Relaxed structures from a DFT study of these cases:
- HCOOH adsorbed on bare Mo(110)
- the reaction HCOOH → CHO2* + H* (by C-H scission) on bare Mo(110)
- the reaction HCOOH → O2CH* + H* (by O-H scission) on bare Mo(110)

They can include metastable forms and reference structures, such as a clean host or a free molecule. Learned potentials proposed many of the starting structures, and made any amorphous part.

A slab (CH2Mo64O2), relaxed in r2SCAN+rVV10 with the first 32 atoms held:
69
Lattice="10.8912 0 0 -3.6304 10.2683 0 0 0 25" pbc="T T F"
Mo 0.908 1.284 6
Mo 3.63 1.284 6
Mo 6.353 1.284 6
Mo 9.076 1.284 6
Mo 0 3.851 6
Mo 2.723 3.851 6
Mo 5.446 3.851 6
Mo 8.168 3.851 6
Mo -0.908 6.418 6
Mo 1.815 6.418 6
Mo 4.538 6.418 6
Mo 7.261 6.418 6
Mo -1.815 8.985 6
Mo 0.908 8.985 6
Mo 3.63 8.985 6
Mo 6.353 8.985 6
Mo 0 0 8.223
Mo 2.723 0 8.223
Mo 5.446 0 8.223
Mo 8.168 0 8.223
Mo -0.908 2.567 8.223
Mo 1.815 2.567 8.223
Mo 4.538 2.567 8.223
Mo 7.261 2.567 8.223
Mo -1.815 5.134 8.223
Mo 0.908 5.134 8.223
Mo 3.63 5.134 8.223
Mo 6.353 5.134 8.223
Mo -2.723 7.701 8.223
Mo 0 7.701 8.223
Mo 2.723 7.701 8.223
Mo 5.446 7.701 8.223
Mo 3.611 1.27 10.426
Mo 9.073 1.285 10.444
Mo -0.908 6.417 10.449
Mo 1.825 6.412 10.448
Mo 7.28 6.434 10.418
Mo 3.632 8.988 10.447
Mo 0.905 1.282 10.456
Mo 6.346 1.294 10.465
Mo -0.002 3.851 10.452
Mo 2.721 3.852 10.468
Mo 5.433 3.85 10.462
Mo 8.157 3.852 10.463
Mo 4.548 6.409 10.473
Mo -1.815 8.986 10.457
Mo 0.907 8.987 10.454
Mo 6.348 8.985 10.46
Mo 0.002 0.007 12.583
Mo 2.719 0.007 12.587
Mo 8.143 0.028 12.591
Mo 7.32 2.529 12.643
Mo 1.834 2.552 12.586
Mo 4.491 2.552 12.612
Mo 9.959 2.585 12.589
Mo 0.913 5.122 12.589
Mo 9.066 5.149 12.589
Mo -2.717 7.699 12.578
Mo -0.01 7.705 12.581
Mo 2.738 7.707 12.585
Mo 5.451 7.713 12.574
Mo 1.811 10.252 12.57
Mo 3.536 5.201 12.696
Mo 6.384 5.166 12.652
O 5.853 3.342 14.05
C 5.678 4.646 14.618
O 4.283 4.883 14.803
H 3.864 4.182 15.331
H 6.21 4.706 15.568

A slab (CH2Mo64O2), relaxed in r2SCAN+rVV10 with the first 32 atoms held:
69
Lattice="10.8912 0 0 -3.6304 10.2683 0 0 0 25" pbc="T T F"
Mo 0.908 1.284 6
Mo 3.63 1.284 6
Mo 6.353 1.284 6
Mo 9.076 1.284 6
Mo 0 3.851 6
Mo 2.723 3.851 6
Mo 5.446 3.851 6
Mo 8.168 3.851 6
Mo -0.908 6.418 6
Mo 1.815 6.418 6
Mo 4.538 6.418 6
Mo 7.261 6.418 6
Mo -1.815 8.985 6
Mo 0.908 8.985 6
Mo 3.63 8.985 6
Mo 6.353 8.985 6
Mo 0 0 8.223
Mo 2.723 0 8.223
Mo 5.446 0 8.223
Mo 8.168 0 8.223
Mo -0.908 2.567 8.223
Mo 1.815 2.567 8.223
Mo 4.538 2.567 8.223
Mo 7.261 2.567 8.223
Mo -1.815 5.134 8.223
Mo 0.908 5.134 8.223
Mo 3.63 5.134 8.223
Mo 6.353 5.134 8.223
Mo -2.723 7.701 8.223
Mo 0 7.701 8.223
Mo 2.723 7.701 8.223
Mo 5.446 7.701 8.223
Mo 5.437 3.823 10.428
Mo 1.816 6.42 10.444
Mo -1.793 9.022 10.4
Mo 0.903 1.287 10.453
Mo 3.634 1.288 10.455
Mo 6.356 1.277 10.455
Mo 9.076 1.28 10.454
Mo 2.718 3.849 10.457
Mo -0.02 3.864 10.456
Mo 8.165 3.854 10.468
Mo -0.916 6.422 10.46
Mo 4.552 6.412 10.465
Mo 7.267 6.409 10.48
Mo 0.913 8.983 10.452
Mo 3.646 8.978 10.452
Mo 6.362 8.976 10.467
Mo 0.001 0.001 12.588
Mo 2.724 0.012 12.569
Mo 1.814 2.554 12.583
Mo 4.543 2.555 12.582
Mo 7.24 2.565 12.585
Mo 9.957 2.582 12.588
Mo 3.593 5.111 12.565
Mo 6.323 5.074 12.609
Mo 0.881 5.155 12.581
Mo 0.008 7.71 12.577
Mo 2.759 7.675 12.581
Mo -2.653 7.756 12.598
Mo 4.564 10.246 12.588
Mo 1.822 10.263 12.58
Mo -1.769 5.094 12.727
Mo 5.41 7.681 12.674
O 6.351 6.484 14.211
C 7.672 6.87 14.528
O 8.458 5.663 14.775
H 7.947 5.026 15.3
H 7.666 7.458 15.451

A slab (CH2Mo64O2), relaxed in r2SCAN+rVV10 with the first 32 atoms held:
69
Lattice="10.8912 0 0 -3.6304 10.2683 0 0 0 25" pbc="T T F"
Mo 0.908 1.284 6
Mo 3.63 1.284 6
Mo 6.353 1.284 6
Mo 9.076 1.284 6
Mo 0 3.851 6
Mo 2.723 3.851 6
Mo 5.446 3.851 6
Mo 8.168 3.851 6
Mo -0.908 6.418 6
Mo 1.815 6.418 6
Mo 4.538 6.418 6
Mo 7.261 6.418 6
Mo -1.815 8.985 6
Mo 0.908 8.985 6
Mo 3.63 8.985 6
Mo 6.353 8.985 6
Mo 0 0 8.223
Mo 2.723 0 8.223
Mo 5.446 0 8.223
Mo 8.168 0 8.223
Mo -0.908 2.567 8.223
Mo 1.815 2.567 8.223
Mo 4.538 2.567 8.223
Mo 7.261 2.567 8.223
Mo -1.815 5.134 8.223
Mo 0.908 5.134 8.223
Mo 3.63 5.134 8.223
Mo 6.353 5.134 8.223
Mo -2.723 7.701 8.223
Mo 0 7.701 8.223
Mo 2.723 7.701 8.223
Mo 5.446 7.701 8.223
Mo 6.353 1.286 10.441
Mo 2.733 3.87 10.437
Mo 6.347 8.958 10.428
Mo 0.907 1.282 10.462
Mo 3.621 1.284 10.456
Mo 9.087 1.279 10.466
Mo 0.01 3.838 10.476
Mo 8.188 3.844 10.452
Mo 5.454 3.852 10.451
Mo -0.909 6.417 10.452
Mo 1.81 6.427 10.459
Mo 4.537 6.415 10.458
Mo 7.267 6.412 10.455
Mo -1.82 8.986 10.458
Mo 0.892 8.994 10.456
Mo 3.623 8.986 10.458
Mo 5.411 0.027 12.585
Mo 7.292 2.544 12.583
Mo 1.934 2.647 12.644
Mo 4.576 2.574 12.572
Mo -1.785 5.11 12.592
Mo 6.367 5.131 12.582
Mo 0.899 5.17 12.572
Mo 3.641 5.169 12.574
Mo -2.723 7.7 12.587
Mo -0.023 7.735 12.586
Mo 2.724 7.695 12.589
Mo 5.452 7.698 12.577
Mo 4.486 10.248 12.561
Mo 7.226 10.196 12.605
Mo 2.684 0.048 12.66
Mo 9.955 2.537 12.661
O -0.057 1.205 14.267
C 1.332 1.162 14.413
O 1.779 2.491 14.828
H 1.626 0.462 15.204
H 1.019 2.953 15.222

A slab (CH2Mo64O2), relaxed in r2SCAN+rVV10 with the first 32 atoms held:
69
Lattice="10.8912 0 0 -3.6304 10.2683 0 0 0 25" pbc="T T F"
Mo 0.908 1.284 6
Mo 3.63 1.284 6
Mo 6.353 1.284 6
Mo 9.076 1.284 6
Mo 0 3.851 6
Mo 2.723 3.851 6
Mo 5.446 3.851 6
Mo 8.168 3.851 6
Mo -0.908 6.418 6
Mo 1.815 6.418 6
Mo 4.538 6.418 6
Mo 7.261 6.418 6
Mo -1.815 8.985 6
Mo 0.908 8.985 6
Mo 3.63 8.985 6
Mo 6.353 8.985 6
Mo 0 0 8.223
Mo 2.723 0 8.223
Mo 5.446 0 8.223
Mo 8.168 0 8.223
Mo -0.908 2.567 8.223
Mo 1.815 2.567 8.223
Mo 4.538 2.567 8.223
Mo 7.261 2.567 8.223
Mo -1.815 5.134 8.223
Mo 0.908 5.134 8.223
Mo 3.63 5.134 8.223
Mo 6.353 5.134 8.223
Mo -2.723 7.701 8.223
Mo 0 7.701 8.223
Mo 2.723 7.701 8.223
Mo 5.446 7.701 8.223
Mo 2.714 3.822 10.427
Mo -0.906 6.42 10.445
Mo 6.375 9.021 10.4
Mo 0.911 1.289 10.456
Mo 3.634 1.277 10.454
Mo 6.353 1.281 10.455
Mo 9.071 1.287 10.453
Mo -0.005 3.85 10.456
Mo 5.442 3.854 10.468
Mo 8.149 3.863 10.455
Mo 1.829 6.411 10.465
Mo 4.543 6.408 10.478
Mo 7.252 6.422 10.461
Mo -1.81 8.983 10.452
Mo 0.923 8.978 10.451
Mo 3.639 8.976 10.467
Mo -0.001 0.013 12.568
Mo 8.17 -0.001 12.588
Mo 1.819 2.554 12.582
Mo 4.516 2.563 12.585
Mo 7.235 2.581 12.588
Mo 9.982 2.554 12.583
Mo 0.87 5.11 12.565
Mo 3.599 5.072 12.609
Mo 9.05 5.155 12.582
Mo -2.716 7.711 12.575
Mo 0.036 7.675 12.581
Mo 5.513 7.758 12.6
Mo 1.841 10.245 12.588
Mo -0.901 10.264 12.58
Mo 6.398 5.093 12.725
Mo 2.686 7.681 12.673
O 3.631 6.483 14.209
C 4.952 6.868 14.529
O 5.737 5.661 14.776
H 5.223 5.023 15.298
H 4.944 7.456 15.451

A slab (CH2Mo64O2), relaxed in r2SCAN+rVV10 with the first 32 atoms held:
69
Lattice="10.8912 0 0 -3.6304 10.2683 0 0 0 25" pbc="T T F"
Mo 0.908 1.284 6
Mo 3.63 1.284 6
Mo 6.353 1.284 6
Mo 9.076 1.284 6
Mo 0 3.851 6
Mo 2.723 3.851 6
Mo 5.446 3.851 6
Mo 8.168 3.851 6
Mo -0.908 6.418 6
Mo 1.815 6.418 6
Mo 4.538 6.418 6
Mo 7.261 6.418 6
Mo -1.815 8.985 6
Mo 0.908 8.985 6
Mo 3.63 8.985 6
Mo 6.353 8.985 6
Mo 0 0 8.223
Mo 2.723 0 8.223
Mo 5.446 0 8.223
Mo 8.168 0 8.223
Mo -0.908 2.567 8.223
Mo 1.815 2.567 8.223
Mo 4.538 2.567 8.223
Mo 7.261 2.567 8.223
Mo -1.815 5.134 8.223
Mo 0.908 5.134 8.223
Mo 3.63 5.134 8.223
Mo 6.353 5.134 8.223
Mo -2.723 7.701 8.223
Mo 0 7.701 8.223
Mo 2.723 7.701 8.223
Mo 5.446 7.701 8.223
Mo -0.009 3.822 10.427
Mo 7.262 6.42 10.445
Mo 3.653 9.021 10.399
Mo 0.911 1.277 10.454
Mo 3.63 1.28 10.455
Mo 6.348 1.286 10.453
Mo 9.079 1.289 10.456
Mo 2.72 3.854 10.468
Mo 5.426 3.863 10.456
Mo 8.164 3.85 10.456
Mo -0.893 6.411 10.465
Mo 1.821 6.408 10.478
Mo 4.529 6.422 10.461
Mo -1.8 8.978 10.451
Mo 0.916 8.976 10.467
Mo 6.359 8.983 10.453
Mo 5.448 0 12.587
Mo 8.167 0.013 12.569
Mo -0.904 2.555 12.582
Mo 1.793 2.564 12.585
Mo 4.513 2.582 12.589
Mo 7.26 2.554 12.583
Mo 0.875 5.072 12.608
Mo 9.039 5.11 12.565
Mo 6.326 5.155 12.582
Mo -2.687 7.675 12.582
Mo 5.452 7.711 12.577
Mo 2.79 7.758 12.6
Mo -0.881 10.245 12.588
Mo -3.624 10.264 12.58
Mo 3.675 5.093 12.726
Mo -0.037 7.68 12.674
O 0.906 6.479 14.211
C 2.227 6.865 14.526
O 3.015 5.658 14.775
H 2.502 5.02 15.297
H 2.221 7.454 15.448

A slab (CH2Mo64O2), relaxed in r2SCAN+rVV10 with the first 32 atoms held:
69
Lattice="10.8912 0 0 -3.6304 10.2683 0 0 0 25" pbc="T T F"
Mo 0.908 1.284 6
Mo 3.63 1.284 6
Mo 6.353 1.284 6
Mo 9.076 1.284 6
Mo 0 3.851 6
Mo 2.723 3.851 6
Mo 5.446 3.851 6
Mo 8.168 3.851 6
Mo -0.908 6.418 6
Mo 1.815 6.418 6
Mo 4.538 6.418 6
Mo 7.261 6.418 6
Mo -1.815 8.985 6
Mo 0.908 8.985 6
Mo 3.63 8.985 6
Mo 6.353 8.985 6
Mo 0 0 8.223
Mo 2.723 0 8.223
Mo 5.446 0 8.223
Mo 8.168 0 8.223
Mo -0.908 2.567 8.223
Mo 1.815 2.567 8.223
Mo 4.538 2.567 8.223
Mo 7.261 2.567 8.223
Mo -1.815 5.134 8.223
Mo 0.908 5.134 8.223
Mo 3.63 5.134 8.223
Mo 6.353 5.134 8.223
Mo -2.723 7.701 8.223
Mo 0 7.701 8.223
Mo 2.723 7.701 8.223
Mo 5.446 7.701 8.223
Mo 3.631 1.284 10.445
Mo 5.446 3.85 10.441
Mo 0.008 3.854 10.437
Mo 7.26 6.416 10.447
Mo -1.814 8.984 10.444
Mo 3.634 8.978 10.448
Mo 0.893 1.3 10.464
Mo 6.359 1.278 10.459
Mo 9.07 1.285 10.458
Mo 2.725 3.849 10.456
Mo 8.188 3.841 10.462
Mo -0.909 6.418 10.458
Mo 1.817 6.419 10.46
Mo 4.54 6.415 10.456
Mo 0.909 8.984 10.457
Mo 6.346 8.99 10.46
Mo 2.733 0.002 12.589
Mo 1.827 2.568 12.579
Mo 4.548 2.56 12.58
Mo 7.253 2.567 12.59
Mo -1.811 5.144 12.568
Mo 0.913 5.129 12.581
Mo 3.635 5.132 12.586
Mo 6.357 5.127 12.578
Mo 0.001 7.697 12.587
Mo 2.722 7.692 12.583
Mo 5.451 7.692 12.583
Mo 8.167 7.698 12.589
Mo -3.577 10.24 12.553
Mo 1.794 10.266 12.574
Mo 4.542 10.23 12.669
Mo -0.897 2.573 12.765
C 8.471 1.859 14.453
O 9.715 2.278 14.739
O 8.272 0.462 14.837
H 7.67 2.443 14.959
H 9.074 0.179 15.305

A slab (CH2Mo64O2), relaxed in r2SCAN+rVV10 with the first 32 atoms held:
69
Lattice="10.8912 0 0 -3.6304 10.2683 0 0 0 25" pbc="T T F"
Mo 0.908 1.284 6
Mo 3.63 1.284 6
Mo 6.353 1.284 6
Mo 9.076 1.284 6
Mo 0 3.851 6
Mo 2.723 3.851 6
Mo 5.446 3.851 6
Mo 8.168 3.851 6
Mo -0.908 6.418 6
Mo 1.815 6.418 6
Mo 4.538 6.418 6
Mo 7.261 6.418 6
Mo -1.815 8.985 6
Mo 0.908 8.985 6
Mo 3.63 8.985 6
Mo 6.353 8.985 6
Mo 0 0 8.223
Mo 2.723 0 8.223
Mo 5.446 0 8.223
Mo 8.168 0 8.223
Mo -0.908 2.567 8.223
Mo 1.815 2.567 8.223
Mo 4.538 2.567 8.223
Mo 7.261 2.567 8.223
Mo -1.815 5.134 8.223
Mo 0.908 5.134 8.223
Mo 3.63 5.134 8.223
Mo 6.353 5.134 8.223
Mo -2.723 7.701 8.223
Mo 0 7.701 8.223
Mo 2.723 7.701 8.223
Mo 5.446 7.701 8.223
Mo 3.618 1.265 10.437
Mo 9.073 1.287 10.444
Mo -0.001 3.847 10.444
Mo 1.82 6.413 10.449
Mo 7.273 6.434 10.439
Mo 3.631 8.989 10.445
Mo 0.902 1.284 10.456
Mo 6.345 1.29 10.464
Mo 2.72 3.846 10.456
Mo 5.435 3.85 10.462
Mo 8.162 3.855 10.47
Mo -0.902 6.413 10.459
Mo 4.539 6.423 10.457
Mo -1.817 8.993 10.453
Mo 0.91 8.982 10.456
Mo 6.35 8.993 10.454
Mo 2.719 -0.001 12.575
Mo 8.136 0.027 12.589
Mo 1.808 2.567 12.578
Mo 4.49 2.55 12.612
Mo 7.293 2.551 12.618
Mo 9.955 2.587 12.592
Mo -1.763 5.133 12.598
Mo 0.918 5.124 12.592
Mo 6.353 5.222 12.641
Mo 0 7.696 12.581
Mo 2.732 7.697 12.595
Mo 5.41 7.729 12.579
Mo 8.145 7.702 12.599
Mo 1.812 10.24 12.581
Mo 7.248 10.265 12.581
Mo 3.641 5.136 12.678
H 7.847 6.037 13.731
O 5.937 3.456 14.086
C 4.858 4.279 14.236
O 4.625 4.447 15.551
H 3.857 5.028 15.645

A slab (CH2Mo64O2), relaxed in r2SCAN+rVV10 with the first 32 atoms held:
69
Lattice="10.8912 0 0 -3.6304 10.2683 0 0 0 25" pbc="T T F"
Mo 0.908 1.284 6
Mo 3.63 1.284 6
Mo 6.353 1.284 6
Mo 9.076 1.284 6
Mo 0 3.851 6
Mo 2.723 3.851 6
Mo 5.446 3.851 6
Mo 8.168 3.851 6
Mo -0.908 6.418 6
Mo 1.815 6.418 6
Mo 4.538 6.418 6
Mo 7.261 6.418 6
Mo -1.815 8.985 6
Mo 0.908 8.985 6
Mo 3.63 8.985 6
Mo 6.353 8.985 6
Mo 0 0 8.223
Mo 2.723 0 8.223
Mo 5.446 0 8.223
Mo 8.168 0 8.223
Mo -0.908 2.567 8.223
Mo 1.815 2.567 8.223
Mo 4.538 2.567 8.223
Mo 7.261 2.567 8.223
Mo -1.815 5.134 8.223
Mo 0.908 5.134 8.223
Mo 3.63 5.134 8.223
Mo 6.353 5.134 8.223
Mo -2.723 7.701 8.223
Mo 0 7.701 8.223
Mo 2.723 7.701 8.223
Mo 5.446 7.701 8.223
Mo 3.63 1.282 10.435
Mo 0.022 3.877 10.409
Mo -1.825 8.992 10.446
Mo 3.622 8.958 10.429
Mo 0.894 1.289 10.467
Mo 6.363 1.281 10.466
Mo 9.069 1.285 10.482
Mo 2.733 3.848 10.455
Mo 5.464 3.834 10.452
Mo 8.179 3.849 10.46
Mo -0.914 6.426 10.46
Mo 1.817 6.42 10.454
Mo 4.542 6.412 10.458
Mo 7.259 6.418 10.456
Mo 0.903 8.985 10.456
Mo 6.348 8.991 10.474
Mo 2.67 0.003 12.579
Mo 4.561 2.545 12.581
Mo 1.883 2.584 12.557
Mo -0.884 2.654 12.614
Mo -1.782 5.144 12.581
Mo 0.912 5.134 12.569
Mo 3.624 5.148 12.581
Mo 6.402 5.101 12.607
Mo -0.019 7.689 12.583
Mo 2.716 7.67 12.58
Mo 5.405 7.705 12.602
Mo 8.14 7.71 12.621
Mo 1.758 10.246 12.551
Mo 4.484 10.165 12.599
Mo 0.022 0.002 12.675
Mo 7.239 2.532 12.705
H 6.718 6.779 13.701
O 7.847 1.225 14.298
O 10.175 1.306 14.253
C 8.992 1.935 14.498
H 8.994 2.526 15.413
